Relaxed structures: SnSb3

Films of SnSb3 were cut with (0001) or (10-11) faces. Each has the bulk's composition, and bare surfaces. The in-plane lattice was held at the bulk's, and all atoms relaxed.

The (0001) surface of SnSb3 (R-3m), 11.0 Å film, relaxed in r2SCAN:
24
Lattice="8.6381 0 0 -4.3191 7.4808 0 0 0 21.9721" pbc="T T F"
Sb 2.166 1.25 6.343
Sb 6.473 1.25 6.343
Sn 0 4.987 6.281
Sb 4.319 4.98 6.343
Sb 4.319 0.059 7.802
Sb 2.211 3.711 7.802
Sb 6.427 3.711 7.802
Sn 0 0 7.867
Sb 0 2.431 10.244
Sn 4.319 2.494 10.193
Sb -2.214 6.265 10.244
Sb 2.214 6.265 10.244
Sb 2.105 1.215 11.728
Sb 6.533 1.215 11.728
Sb 4.319 5.05 11.728
Sn 0 4.987 11.779
Sn 0 0 14.105
Sb -2.108 3.77 14.17
Sb 2.108 3.77 14.17
Sb 0 7.422 14.17
Sb 0 2.501 15.629
Sb -2.153 6.231 15.629
Sb 2.153 6.231 15.629
Sn 4.319 2.494 15.691

The (0001) surface of SnSb3 (R-3m), 11.0 Å film, relaxed in PBEsol:
24
Lattice="8.5841 0 0 -4.2921 7.4341 0 0 0 21.9721" pbc="T T F"
Sb 2.161 1.248 6.462
Sb 6.423 1.248 6.462
Sb 4.292 4.939 6.462
Sn 0 4.956 6.458
Sn 0 0 7.984
Sb 4.292 0.075 7.969
Sb 2.211 3.679 7.969
Sb 6.373 3.679 7.969
Sb 0 2.401 10.22
Sn 4.292 2.478 10.216
Sb -2.212 6.233 10.22
Sb 2.212 6.233 10.22
Sb 2.08 1.201 11.752
Sb 6.505 1.201 11.752
Sn 0 4.956 11.757
Sb 4.292 5.033 11.752
Sn 0 0 13.988
Sb -2.081 3.755 14.003
Sb 2.081 3.755 14.003
Sb 0 7.359 14.003
Sb 0 2.495 15.51
Sn 4.292 2.478 15.514
Sb -2.131 6.186 15.51
Sb 2.131 6.186 15.51

The (10-11) surface of SnSb3 (R-3m), 12.3 Å film, relaxed in r2SCAN:
16
Lattice="6.2566 -0.0534 0 -0.2405 6.2522 0 0 0 22.3211" pbc="T T F"
Sb 1.418 4.642 6.289
Sb 1.407 1.801 6.596
Sb 4.258 4.738 6.596
Sn 4.703 1.454 6.943
Sn 1.111 4.94 9.283
Sb 1.529 1.653 9.457
Sb 4.41 4.621 9.457
Sb 4.378 1.77 9.864
Sb 1.26 4.795 12.457
Sb 1.229 1.944 12.864
Sb 4.11 4.912 12.864
Sn 4.528 1.625 13.038
Sn 0.935 5.111 15.378
Sb 1.38 1.827 15.725
Sb 4.231 4.764 15.725
Sb 4.22 1.923 16.032

The (10-11) surface of SnSb3 (R-3m), 12.3 Å film, relaxed in PBEsol:
16
Lattice="6.1471 0.0152 0 -0.1687 6.1448 0 0 0 22.3211" pbc="T T F"
Sb 1.398 4.624 6.219
Sb 1.464 1.746 6.63
Sb 4.277 4.645 6.63
Sn 4.654 1.464 7.057
Sn 1.157 4.858 9.194
Sb 1.527 1.665 9.498
Sb 4.36 4.584 9.498
Sb 4.407 1.704 9.973
Sb 1.205 4.812 12.348
Sb 1.251 1.932 12.823
Sb 4.085 4.851 12.823
Sn 4.454 1.658 13.127
Sn 0.957 5.052 15.264
Sb 1.334 1.871 15.691
Sb 4.148 4.77 15.691
Sb 4.214 1.892 16.102
